Relaxed point defects in LaTaO4 (P21/c)

Each is one defect in a periodic cell, named by the atoms that it adds and removes. Nearby atoms may have rearranged, and its site needn't be the most stable one. Unless it was free, the lattice is the bulk crystal's, which may come from another functional.

Hf in place of one Ta atom (HfLa20O80Ta19, charge -1), loosely relaxed in r2SCAN:
120
Lattice="6.1112 -5.5755 7.6777 -9.2287 0 7.652 -7.6699 -11.151 -0.0128" pbc="T T T"
O -2.621 -3.683 0.392
La -1.33 -1.52 0.75
O -6.615 -11.218 1.02
O -7.063 -8.324 1.255
Hf -5.409 -7.069 1.514
O -3.665 -6.011 1.581
O -4.685 -3.251 2.217
O -4.719 -8.926 2.258
Ta -3.023 -4.284 2.309
O -9.087 -11.052 2.519
O -1.385 -5.472 2.562
O -1.81 -2.839 2.779
La -7.098 -9.87 3.057
La 0.57 -4.302 3.095
O -5.823 -12.078 3.418
O -5.801 -6.438 3.48
O -11.075 -10.235 4.212
O -3.382 -10.245 4.24
O -3.397 -4.648 4.234
La -9.794 -6.841 4.574
La -2.116 -6.846 4.577
La -2.115 -1.275 4.567
O -7.391 -8.307 4.864
O 0.271 -8.315 4.878
O -7.395 -2.737 4.861
O 0.267 -2.733 4.881
O -7.81 -11.246 5.111
O -7.817 -5.669 5.135
O -0.141 -5.675 5.139
Ta -6.206 -12.453 5.336
Ta -6.2 -6.87 5.33
Ta 1.462 -6.887 5.35
Ta -6.205 -1.307 5.33
O -4.541 -13.477 5.427
O -4.531 -2.321 5.435
O -4.53 -7.899 5.454
O -13.145 -10.684 6.032
O -5.473 -10.683 6.042
Ta -11.476 -9.664 6.133
Ta -3.797 -9.675 6.146
O -5.473 -5.103 6.073
O 2.195 -5.109 6.056
Ta -3.801 -4.093 6.147
Ta -3.804 -15.242 6.15
O -2.202 -14.035 6.349
O -9.871 -8.455 6.365
O -2.194 -8.463 6.375
O -2.196 -2.881 6.37
O -10.282 -11.096 6.599
O -2.609 -11.109 6.612
O -10.289 -5.521 6.616
O -2.61 -5.526 6.62
La -0.226 -9.666 6.942
La -7.886 -9.627 6.9
La -7.889 -4.057 6.905
La -0.212 -4.052 6.919
O -6.602 -13.017 7.252
O -6.602 -7.455 7.269
O 1.07 -7.453 7.269
O -6.595 -1.874 7.251
O -11.862 -9.278 8.046
O -4.178 -14.858 8.059
O -4.176 -9.296 8.064
O -4.176 -3.706 8.063
La -10.566 -12.665 8.396
La -2.845 -12.662 8.421
La -10.575 -7.081 8.418
La -2.902 -7.104 8.408
O -8.18 -11.202 8.685
O -0.57 -11.177 8.71
O -8.174 -5.627 8.699
O -0.5 -5.626 8.705
O -8.589 -13.845 8.94
O -8.579 -2.703 8.94
O -8.592 -8.271 8.955
O -0.917 -8.259 8.967
Ta -6.984 -12.629 9.172
Ta -6.987 -7.063 9.167
Ta 0.693 -7.06 9.178
Ta -6.979 -1.487 9.163
O -12.969 -11.638 9.252
O -5.317 -11.613 9.262
O -5.312 -6.048 9.273
O 2.359 -6.041 9.278
O -6.255 -14.41 9.869
O -6.258 -8.836 9.885
O -6.25 -3.262 9.875
Ta -4.579 -15.417 9.979
Ta -12.266 -9.852 9.967
Ta -4.588 -9.85 9.983
Ta -4.581 -4.276 9.978
O -10.642 -11.068 10.191
O -2.996 -11.064 10.228
O -2.974 -5.488 10.198
O -11.057 -13.997 10.433
O -11.074 -8.418 10.44
O -3.396 -8.414 10.448
O -3.397 -13.985 10.459
La -8.665 -15.459 10.73
La -8.669 -9.895 10.741
La -1 -9.901 10.735
O -7.383 -12.071 11.071
O -7.383 -6.496 11.091
O 0.295 -6.494 11.099
O -4.968 -10.228 11.897
O -4.963 -4.659 11.89
La -11.339 -12.423 12.221
La -3.678 -6.846 12.242
O -8.965 -13.889 12.492
O -9.364 -11.248 12.773
O -1.696 -5.673 12.787
Ta -7.771 -12.471 13.012
O -6.079 -13.475 13.068
O -6.09 -7.893 13.1
O -7.03 -10.682 13.704
Ta -5.367 -9.664 13.817
O -3.753 -8.455 14.03
O -4.174 -5.528 14.279
La -9.451 -15.192 14.568
O -8.154 -13.05 14.852

Hf in place of one Ta atom (HfLa20O80Ta19, atomic moments summing to 0.9 μB), loosely relaxed in r2SCAN:
120
Lattice="6.1112 -5.5755 7.6777 -9.2287 0 7.652 -7.6699 -11.151 -0.0128" pbc="T T T"
O -2.624 -3.683 0.398
La -1.323 -1.512 0.743
O -6.615 -11.217 1.026
O -7.055 -8.305 1.246
Hf -5.397 -7.082 1.543
O -3.627 -6.035 1.582
O -4.688 -3.248 2.217
O -4.726 -8.936 2.268
Ta -3.022 -4.248 2.314
O -9.092 -11.056 2.522
O -1.405 -5.477 2.56
O -1.805 -2.838 2.784
La -7.097 -9.88 3.063
La 0.593 -4.303 3.09
O -5.815 -12.076 3.418
O -5.784 -6.426 3.479
O -11.075 -10.229 4.211
O -3.372 -10.244 4.245
O -3.39 -4.641 4.233
La -9.782 -6.844 4.569
La -2.122 -6.85 4.585
La -2.115 -1.268 4.576
O -7.384 -8.302 4.858
O 0.267 -8.313 4.88
O -7.397 -2.731 4.867
O 0.278 -2.734 4.873
O -7.804 -11.246 5.109
O -7.81 -5.667 5.132
O -0.136 -5.669 5.121
Ta -6.196 -12.453 5.332
Ta -6.193 -6.867 5.342
Ta 1.465 -6.89 5.347
Ta -6.199 -1.307 5.333
O -4.533 -13.476 5.427
O -4.523 -7.896 5.446
O -4.527 -2.316 5.434
O -13.142 -10.681 6.03
O -5.472 -10.682 6.041
Ta -3.802 -15.244 6.144
Ta -11.473 -9.666 6.127
Ta -3.796 -9.673 6.143
O -5.47 -5.096 6.074
O 2.193 -5.11 6.052
Ta -3.797 -4.089 6.149
O -2.201 -14.038 6.352
O -9.868 -8.458 6.361
O -2.194 -8.457 6.375
O -2.193 -2.876 6.371
O -10.281 -11.095 6.601
O -2.599 -11.101 6.614
O -10.284 -5.519 6.61
O -2.605 -5.522 6.617
La -0.233 -9.66 6.937
La -7.881 -9.624 6.902
La -7.889 -4.055 6.909
La -0.217 -4.051 6.913
O -6.598 -13.019 7.246
O -6.592 -7.447 7.266
O 1.069 -7.446 7.267
O -6.595 -1.87 7.251
O -11.868 -9.277 8.044
O -4.182 -14.864 8.054
O -4.177 -9.293 8.061
O -4.172 -3.704 8.064
La -10.561 -12.667 8.398
La -2.875 -12.66 8.408
La -10.55 -7.096 8.396
La -2.899 -7.097 8.408
O -8.174 -11.203 8.685
O -0.55 -11.187 8.712
O -8.176 -5.631 8.704
O -0.501 -5.618 8.706
O -8.582 -13.846 8.939
O -8.58 -8.275 8.948
O -8.577 -2.7 8.947
O -0.913 -8.255 8.96
Ta -6.977 -12.631 9.159
Ta -6.978 -7.062 9.17
Ta 0.687 -7.05 9.172
Ta -6.97 -1.486 9.162
O -12.963 -11.639 9.252
O -5.31 -11.615 9.26
O -5.307 -6.046 9.275
O 2.362 -6.044 9.278
O -6.251 -14.406 9.871
O -6.25 -8.832 9.884
O -6.249 -3.261 9.88
Ta -4.581 -15.419 9.974
Ta -12.259 -9.852 9.966
Ta -4.582 -9.848 9.978
Ta -4.574 -4.274 9.98
O -10.641 -11.067 10.193
O -2.987 -11.062 10.22
O -2.97 -5.484 10.199
O -11.049 -13.996 10.436
O -3.394 -13.987 10.448
O -11.067 -8.413 10.437
O -3.39 -8.414 10.446
La -8.663 -15.453 10.732
La -8.666 -9.883 10.732
La -0.998 -9.887 10.741
O -7.376 -12.069 11.069
O -7.38 -6.5 11.09
O 0.292 -6.495 11.097
O -4.961 -10.226 11.895
O -4.964 -4.658 11.888
La -11.344 -12.423 12.224
La -3.677 -6.847 12.237
O -8.957 -13.882 12.511
O -9.361 -11.246 12.767
O -1.692 -5.67 12.785
Ta -7.755 -12.452 12.991
O -6.076 -13.469 13.079
O -6.09 -7.893 13.097
O -7.03 -10.677 13.703
Ta -5.362 -9.663 13.815
O -3.755 -8.454 14.03
O -4.163 -5.523 14.276
La -9.446 -15.203 14.565
O -8.135 -13.03 14.868

V in place of one Ta atom (La8O32Ta7V, charge +4), loosely relaxed in r2SCAN:
48
Lattice="7.6699 -5.5755 0.0128 -7.6699 -5.5755 -0.0128 1.5587 -5.5755 -7.6648" pbc="T T T"
O 6.489 -9.339 -7.315
O -1.104 -9.264 -7.231
La -0.165 -12.653 -7.135
La 0.198 -7.106 -6.973
O -3.559 -8.488 -6.675
O -5.102 -11.171 -6.629
O 2.827 -11.067 -6.571
O 2.663 -13.676 -6.505
O 2.218 -8.247 -6.436
Ta 3.786 -7.038 -6.23
O 5.41 -11.654 -6.145
O -2.186 -11.621 -6.12
V 3.813 -12.209 -5.853
Ta -1.271 -9.919 -5.368
Ta 6.202 -9.788 -5.384
O 4.542 -8.738 -5.407
O -3.195 -8.914 -5.327
O 0.223 -11.094 -5.247
O 0.01 -5.515 -5.15
O 7.508 -8.43 -5.044
O -0.161 -8.454 -4.839
La 1.946 -4.294 -4.622
La 2.099 -9.684 -4.533
O 3.427 -6.441 -4.308
O 3.523 -11.86 -4.213
O -1.895 -10.239 -3.514
O -1.851 -4.519 -3.447
La -0.504 -12.494 -3.151
La -0.559 -6.837 -3.066
O -5.855 -8.252 -2.884
O 1.447 -11.244 -2.674
O 1.834 -8.196 -2.559
O 1.427 -5.592 -2.644
Ta 3.087 -6.753 -2.527
O -3.003 -7.923 -2.296
Ta -4.632 -6.886 -2.286
O 4.561 -7.867 -2.029
Ta -2.273 -9.721 -1.591
O -3.898 -5.158 -1.588
O 3.713 -5.181 -1.524
Ta -2.267 -4.074 -1.549
O -0.684 -2.852 -1.332
O -0.741 -8.472 -1.244
O 6.645 -5.531 -1.134
O -1.029 -5.482 -1.047
La 1.158 -9.824 -0.889
La 1.286 -4.019 -0.843
O -5.038 -7.424 -0.459

V in place of one Ta atom (La8O32Ta7V, charge -2, atomic moments summing to 1.8 μB), loosely relaxed in r2SCAN:
48
Lattice="7.6699 -5.5755 0.0128 -7.6699 -5.5755 -0.0128 1.5587 -5.5755 -7.6648" pbc="T T T"
O -1.042 -9.29 -7.279
O 6.621 -9.288 -7.262
La 0.33 -12.665 -6.883
La 0.208 -7.113 -6.915
O -5.068 -11.206 -6.674
O 2.578 -11.219 -6.62
O 2.189 -13.883 -6.4
O 2.182 -8.274 -6.342
V 3.786 -12.613 -6.127
O -2.2 -11.62 -6.067
Ta 3.784 -7.052 -6.133
O 5.435 -11.596 -5.958
O -3.146 -8.883 -5.498
Ta 6.185 -9.883 -5.399
Ta -1.522 -9.831 -5.384
O 4.54 -8.828 -5.437
O 0.157 -5.478 -5.152
O 0.133 -11.072 -5.1
O -0.312 -8.408 -4.884
O 7.399 -8.423 -4.858
La 2.139 -9.964 -4.599
La 2.132 -4.249 -4.602
O 3.403 -6.465 -4.259
O 3.367 -12.09 -4.162
O -1.839 -10.228 -3.435
O -1.814 -4.634 -3.424
La -0.553 -12.431 -3.093
La -0.574 -6.838 -3.119
O -5.856 -8.327 -2.771
O 1.862 -8.326 -2.831
O 1.395 -5.674 -2.562
O 1.395 -11.239 -2.472
Ta -4.665 -6.874 -2.343
Ta 3.002 -6.882 -2.271
O -2.965 -7.876 -2.184
O 4.713 -7.883 -2.228
O 3.731 -5.044 -1.66
O -3.911 -5.087 -1.612
Ta -2.225 -4.095 -1.553
Ta -2.235 -9.665 -1.546
O -0.608 -8.492 -1.336
O -0.62 -2.899 -1.284
O -1.063 -5.544 -1.059
O 6.533 -5.579 -1.036
La 1.436 -9.539 -0.687
La 1.362 -4.117 -0.699
O 2.619 -7.369 -0.465
O -5.049 -7.48 -0.383

V in place of one Ta atom (La8O32Ta7V, charge -4, atomic moments summing to 1.9 μB), loosely relaxed in r2SCAN:
48
Lattice="7.6699 -5.5755 0.0128 -7.6699 -5.5755 -0.0128 1.5587 -5.5755 -7.6648" pbc="T T T"
O -1.023 -9.334 -7.266
O 6.654 -9.258 -7.256
La 0.319 -12.633 -6.878
La 0.178 -7.117 -6.907
O -5.048 -11.198 -6.686
O 2.484 -11.139 -6.644
O 2.101 -13.946 -6.444
O 2.16 -8.258 -6.318
V 3.771 -12.681 -6.127
Ta 3.787 -7.053 -6.122
O -2.178 -11.681 -6.043
O 5.498 -11.549 -6.006
O -3.197 -9.027 -5.507
O 4.527 -8.836 -5.464
Ta 6.202 -9.882 -5.412
Ta -1.512 -9.85 -5.385
O 0.155 -11.082 -5.057
O 0.203 -5.473 -5.141
O -0.34 -8.384 -4.866
O 7.427 -8.399 -4.829
La 2.172 -9.993 -4.61
La -5.521 -9.805 -4.623
O 3.406 -6.45 -4.261
O 3.356 -12.128 -4.157
O -1.822 -10.212 -3.41
O -1.828 -4.621 -3.444
La -0.563 -12.426 -3.09
La -0.578 -6.81 -3.123
O 1.881 -8.327 -2.861
O -5.853 -8.325 -2.772
O 1.382 -11.242 -2.471
O 1.389 -5.668 -2.548
Ta -4.669 -6.875 -2.324
Ta 3.001 -6.877 -2.283
O -2.967 -7.853 -2.168
O 4.725 -7.834 -2.211
O -3.926 -5.061 -1.628
O 3.74 -5.035 -1.65
Ta -2.224 -4.086 -1.562
Ta -2.219 -9.656 -1.547
O -0.588 -8.477 -1.366
O -0.607 -2.902 -1.278
O -1.058 -5.558 -1.072
O 6.561 -5.57 -0.996
La 1.422 -9.545 -0.698
La 1.366 -4.122 -0.678
O 2.596 -7.382 -0.49
O -5.065 -7.473 -0.384

V in place of one Ta atom (La8O32Ta7V, charge -3, atomic moments summing to 2.7 μB), loosely relaxed in r2SCAN:
48
Lattice="7.6699 -5.5755 0.0128 -7.6699 -5.5755 -0.0128 1.5587 -5.5755 -7.6648" pbc="T T T"
O -1.045 -9.297 -7.274
O 6.64 -9.26 -7.266
La 0.336 -12.641 -6.875
La 0.201 -7.101 -6.905
O -5.059 -11.207 -6.684
O 2.48 -11.147 -6.641
O 2.124 -13.947 -6.443
O 2.174 -8.258 -6.316
V 3.778 -12.669 -6.127
O -2.182 -11.641 -6.068
Ta 3.786 -7.05 -6.126
O 5.495 -11.537 -5.997
O -3.175 -8.993 -5.479
Ta 6.196 -9.875 -5.412
Ta -1.516 -9.849 -5.384
O 4.54 -8.821 -5.432
O 0.136 -11.074 -5.066
O 0.189 -5.46 -5.141
O -0.349 -8.387 -4.887
O 7.422 -8.394 -4.844
La 2.171 -9.989 -4.612
La -5.517 -9.803 -4.616
O 3.414 -6.449 -4.262
O 3.363 -12.13 -4.153
O -1.824 -10.237 -3.42
O -1.817 -4.624 -3.43
La -0.554 -12.44 -3.085
La -0.571 -6.821 -3.124
O 1.869 -8.326 -2.86
O -5.863 -8.324 -2.765
O 1.39 -11.248 -2.469
O 1.392 -5.677 -2.547
Ta -4.671 -6.876 -2.329
Ta 2.996 -6.884 -2.281
O -2.966 -7.878 -2.184
O 4.721 -7.876 -2.221
O 3.744 -5.044 -1.656
O -3.913 -5.077 -1.619
Ta -2.225 -4.09 -1.559
Ta -2.228 -9.655 -1.548
O -0.599 -8.483 -1.368
O -0.622 -2.904 -1.267
O -1.083 -5.553 -1.08
O 6.543 -5.566 -1.013
La 1.427 -9.543 -0.698
La 1.369 -4.126 -0.675
O 2.605 -7.373 -0.485
O -5.047 -7.485 -0.372

V in place of one Ta atom (La8O32Ta7V, charge +1, atomic moments summing to 0.8 μB), loosely relaxed in r2SCAN:
48
Lattice="7.6699 -5.5755 0.0128 -7.6699 -5.5755 -0.0128 1.5587 -5.5755 -7.6648" pbc="T T T"
O -1.041 -9.281 -7.283
O 6.563 -9.359 -7.249
La 0.221 -12.649 -6.916
La 0.266 -7.127 -6.94
O 2.626 -11.308 -6.618
O -5.084 -11.236 -6.644
O 2.238 -13.816 -6.383
O 2.218 -8.303 -6.403
V 3.742 -12.653 -6.341
Ta 3.825 -7.067 -6.183
O -2.216 -11.587 -6.08
O 5.188 -11.639 -5.832
O -3.135 -8.771 -5.53
Ta -1.52 -9.795 -5.366
O 4.537 -8.784 -5.397
Ta 6.189 -9.839 -5.322
O 0.064 -5.51 -5.174
O 0.136 -11.045 -5.14
O -0.268 -8.41 -4.889
O 7.41 -8.434 -4.875
La 2.092 -9.858 -4.59
La 2.094 -4.274 -4.625
O 3.353 -12.113 -4.244
O 3.426 -6.465 -4.246
O -1.871 -10.209 -3.445
O -1.831 -4.643 -3.42
La -0.545 -12.395 -3.121
La -0.554 -6.862 -3.086
O -5.797 -8.307 -2.817
O 1.865 -8.301 -2.743
O 1.465 -11.249 -2.561
O 1.429 -5.663 -2.582
Ta 3.071 -6.838 -2.413
Ta -4.6 -6.895 -2.266
O -2.933 -7.87 -2.23
O 4.686 -7.892 -2.18
O -3.881 -5.134 -1.616
O 3.757 -5.122 -1.6
Ta -2.219 -9.689 -1.515
Ta -2.205 -4.088 -1.514
O -0.635 -8.479 -1.267
O -0.608 -2.884 -1.328
O 6.636 -5.538 -1.063
O -1.003 -5.516 -1.037
La 1.351 -4.101 -0.778
La 1.363 -9.637 -0.737
O -5.021 -7.486 -0.404
O 2.652 -7.393 -0.318

V in place of one Ta atom (La8O32Ta7V, charge +3, atomic moments summing to 0.9 μB), loosely relaxed in r2SCAN:
48
Lattice="7.6699 -5.5755 0.0128 -7.6699 -5.5755 -0.0128 1.5587 -5.5755 -7.6648" pbc="T T T"
O -1.051 -9.259 -7.296
O 6.523 -9.323 -7.256
La 0.041 -12.591 -7.058
La 0.314 -7.137 -7.005
O 2.875 -11.3 -6.591
O -5.117 -11.243 -6.627
O 2.136 -13.82 -6.494
V 3.584 -12.875 -6.45
O 2.229 -8.301 -6.428
O -2.228 -11.597 -6.11
Ta 3.8 -7.056 -6.115
O -3.22 -8.786 -5.557
Ta -1.476 -9.793 -5.405
O 4.51 -8.8 -5.384
Ta 6.27 -9.649 -5.307
O -0.158 -5.541 -5.277
O 0.111 -11.014 -5.219
O -0.27 -8.4 -4.917
O 7.5 -8.347 -4.91
O -2.924 -6.544 -4.909
La 2.087 -9.829 -4.621
La 2.105 -4.314 -4.605
O 3.555 -12.024 -4.234
O 3.436 -6.462 -4.246
O -1.893 -10.191 -3.477
O -1.793 -4.551 -3.432
La -0.549 -12.359 -3.124
La -0.609 -6.845 -3.118
O -5.707 -8.329 -2.853
O 1.87 -8.323 -2.761
O 1.436 -5.672 -2.657
O 1.53 -11.295 -2.642
Ta 3.062 -6.863 -2.408
O -2.93 -7.867 -2.224
O 4.704 -7.858 -2.191
Ta -4.605 -6.928 -2.133
Ta -2.25 -9.691 -1.564
O -3.836 -5.159 -1.598
O 3.752 -5.163 -1.569
Ta -2.213 -4.046 -1.548
O -0.593 -2.852 -1.356
O -0.673 -8.465 -1.295
O -0.962 -5.46 -1.052
O 6.674 -5.492 -1.094
La 1.27 -9.727 -0.84
La 1.337 -4.123 -0.816
O -5.024 -7.493 -0.382
O 2.675 -7.502 -0.337

V in place of one Ta atom (La20O80Ta19V), loosely relaxed in r2SCAN:
120
Lattice="6.1112 -5.5755 7.6777 -9.2287 0 7.652 -7.6699 -11.151 -0.0128" pbc="T T T"
O -2.655 -3.729 0.387
La -1.361 -1.508 0.734
O -6.641 -11.183 1.018
O -6.97 -8.221 1.257
V -5.416 -7.025 1.318
O -3.92 -6.053 1.627
O -4.678 -8.72 2.15
O -4.721 -3.239 2.206
Ta -3.064 -4.269 2.308
O -9.092 -11.036 2.505
O -1.492 -5.501 2.497
O -1.868 -2.844 2.772
La -7.098 -9.808 3.04
La 0.521 -4.314 3.057
O -5.829 -12.035 3.401
O -5.866 -6.486 3.418
O -11.078 -10.209 4.195
O -3.446 -10.2 4.212
O -3.428 -4.649 4.219
La -9.776 -6.834 4.548
La -2.162 -6.847 4.562
La -2.117 -1.252 4.563
O -7.408 -2.727 4.843
O 0.263 -2.72 4.845
O -7.417 -8.294 4.857
O 0.26 -8.307 4.872
O -7.81 -11.224 5.092
O -0.166 -5.662 5.096
O -7.829 -5.644 5.105
Ta -6.197 -6.849 5.239
Ta -6.214 -12.435 5.292
Ta 1.457 -6.863 5.316
Ta -6.218 -1.295 5.316
O -4.541 -13.453 5.416
O -4.542 -7.885 5.447
O -4.548 -2.307 5.418
O -13.151 -10.674 6.014
O -5.477 -10.683 6.048
O -5.492 -5.088 6.032
O 2.179 -5.093 6.041
Ta -3.815 -15.226 6.135
Ta -11.477 -9.667 6.119
Ta -3.819 -9.651 6.144
Ta -3.823 -4.076 6.143
O -9.877 -8.45 6.332
O -2.199 -14.024 6.355
O -2.204 -8.444 6.36
O -2.21 -2.868 6.352
O -10.288 -11.097 6.584
O -2.603 -11.075 6.612
O -10.291 -5.521 6.589
O -2.629 -5.509 6.606
La -7.877 -9.605 6.881
La -0.218 -9.61 6.893
La -7.892 -4.054 6.891
La -0.246 -4.055 6.887
O -6.614 -13.02 7.224
O -6.614 -7.432 7.248
O -6.622 -1.855 7.239
O 1.051 -7.421 7.254
O -4.192 -14.834 8.046
O -11.855 -9.28 8.024
O -4.194 -9.268 8.052
O -4.197 -3.681 8.052
La -2.858 -12.661 8.402
La -10.577 -12.644 8.396
La -10.589 -7.108 8.365
La -2.908 -7.083 8.4
O -0.437 -11.275 8.687
O -8.181 -11.193 8.677
O -8.196 -5.611 8.688
O -0.532 -5.618 8.696
O -8.592 -13.833 8.932
O -8.611 -8.255 8.916
O -0.928 -8.275 8.941
O -8.611 -2.677 8.942
Ta -6.978 -12.628 9.103
Ta -6.986 -7.051 9.115
Ta -7.005 -1.465 9.149
O -13.02 -11.575 9.237
Ta 0.668 -7.043 9.162
O -5.319 -11.605 9.257
O -5.329 -6.016 9.263
O 2.342 -6.023 9.27
O -6.251 -14.375 9.872
Ta -12.319 -9.797 9.949
O -6.269 -8.819 9.857
O -6.266 -3.23 9.868
Ta -4.583 -15.405 9.962
Ta -4.595 -9.828 9.968
Ta -4.598 -4.252 9.971
O -10.681 -11.04 10.175
O -2.968 -11.03 10.171
O -2.991 -5.463 10.192
O -11.064 -13.975 10.435
O -3.37 -13.979 10.427
O -11.067 -8.406 10.418
O -3.418 -8.389 10.44
La -8.685 -15.44 10.726
La -0.967 -9.9 10.748
La -8.728 -9.844 10.695
O -7.383 -12.038 11.062
O -7.401 -6.487 11.072
O 0.269 -6.475 11.083
O -4.972 -10.227 11.881
O -4.976 -4.639 11.882
La -11.373 -12.389 12.21
La -3.69 -6.827 12.234
O -8.938 -13.868 12.55
O -9.378 -11.23 12.764
O -1.711 -5.652 12.786
Ta -7.743 -12.41 12.908
O -6.11 -13.453 13.113
O -6.11 -7.891 13.095
O -7.043 -10.684 13.712
Ta -5.367 -9.661 13.801
O -3.774 -8.451 14.03
O -4.194 -5.515 14.274
La -9.436 -15.188 14.577
O -8.148 -12.99 14.971

V in place of one Ta atom (La20O80Ta19V, charge +2), loosely relaxed in r2SCAN:
120
Lattice="6.1112 -5.5755 7.6777 -9.2287 0 7.652 -7.6699 -11.151 -0.0128" pbc="T T T"
O -2.702 -3.807 0.437
La -1.336 -1.49 0.748
O -6.677 -11.243 1.057
O -7.062 -8.234 1.276
V -5.631 -7.183 1.319
O -4.796 -8.875 2.165
O -4.773 -3.271 2.225
O -1.695 -5.559 2.418
Ta -3.054 -4.16 2.401
O -9.11 -11.063 2.553
O -4.385 -6.287 2.58
O -1.853 -2.815 2.804
La -7.093 -9.901 3.1
La 0.512 -4.337 3.072
O -5.822 -12.076 3.434
O -5.647 -6.327 3.363
O -11.107 -10.244 4.227
O -3.45 -10.215 4.241
O -3.354 -4.526 4.31
La -9.735 -6.854 4.547
La -9.811 -12.391 4.619
La -2.22 -6.848 4.554
O -7.325 -8.283 4.836
O 0.255 -8.329 4.88
O -7.429 -2.756 4.888
O 0.269 -2.757 4.863
O -7.718 -5.681 5.031
O -7.807 -11.252 5.116
O -0.174 -5.686 5.061
Ta -6.206 -12.477 5.317
O -4.514 -7.866 5.417
Ta 1.435 -6.897 5.384
Ta -6.222 -1.322 5.351
O -4.532 -13.474 5.468
Ta -6.177 -6.893 5.499
O -4.552 -2.298 5.48
O -13.169 -10.698 6.035
O -5.48 -10.71 6.063
Ta -11.497 -9.683 6.14
O -5.455 -5.109 6.114
O 2.162 -5.123 6.066
Ta -3.812 -9.677 6.154
Ta -3.797 -4.056 6.218
Ta 3.844 -4.113 6.161
O -9.845 -8.488 6.327
O -2.219 -14.055 6.396
O -2.224 -8.458 6.364
O -2.208 -2.844 6.429
O -10.285 -11.096 6.624
O -2.613 -11.088 6.649
O -10.239 -5.528 6.593
O -2.603 -5.499 6.648
La -7.876 -9.671 6.91
La -0.236 -9.616 6.901
La -7.931 -4.072 6.915
La -0.271 -4.097 6.902
O -6.618 -13.051 7.253
O -6.6 -7.441 7.27
O 1.029 -7.429 7.27
O -6.654 -1.886 7.266
O -11.864 -9.299 8.041
O -4.221 -14.891 8.067
O -4.227 -9.274 8.062
O -4.199 -3.666 8.115
La -10.492 -7.175 8.338
La -3.046 -12.691 8.383
La -10.581 -12.641 8.448
La -2.927 -7.093 8.408
O -0.393 -11.286 8.69
O -8.198 -11.223 8.711
O -8.226 -5.67 8.723
O -0.538 -5.62 8.74
O -8.568 -8.294 8.932
O -0.947 -8.269 8.923
O -8.599 -13.857 8.975
O -8.628 -2.726 8.965
Ta -6.997 -12.671 9.121
O -13.029 -11.618 9.249
Ta 0.652 -7.042 9.192
Ta -7.002 -1.513 9.176
O -5.331 -11.628 9.272
Ta -6.98 -7.052 9.269
O 2.335 -6.063 9.291
O -5.335 -6.036 9.257
O -6.26 -14.395 9.911
O -6.254 -8.818 9.906
O -6.294 -3.273 9.913
Ta -4.602 -15.441 9.997
Ta -4.592 -9.855 9.981
Ta -12.353 -9.82 9.959
Ta -4.594 -4.263 10.012
O -10.708 -11.058 10.226
O -2.973 -11.061 10.152
O -3.014 -5.489 10.221
O -3.4 -14.001 10.439
O -11.117 -8.41 10.406
O -11.066 -14.003 10.501
O -3.385 -8.432 10.454
La -8.754 -9.887 10.728
La -1.024 -9.823 10.733
La -8.697 -15.458 10.768
O -7.386 -12.064 11.095
O -7.381 -6.491 11.103
O 0.243 -6.527 11.109
O -4.961 -10.243 11.905
O -4.999 -4.681 11.91
La -3.709 -6.865 12.247
La -11.372 -12.406 12.254
O -8.911 -13.9 12.639
O -9.368 -11.263 12.807
O -1.731 -5.684 12.803
Ta -7.724 -12.43 12.916
O -6.134 -7.933 13.118
O -6.092 -13.461 13.164
O -7.034 -10.731 13.758
Ta -5.368 -9.697 13.826
O -3.805 -8.459 14.078
O -4.171 -5.531 14.289
La -9.482 -15.289 14.571
O -8.061 -13.012 15.104
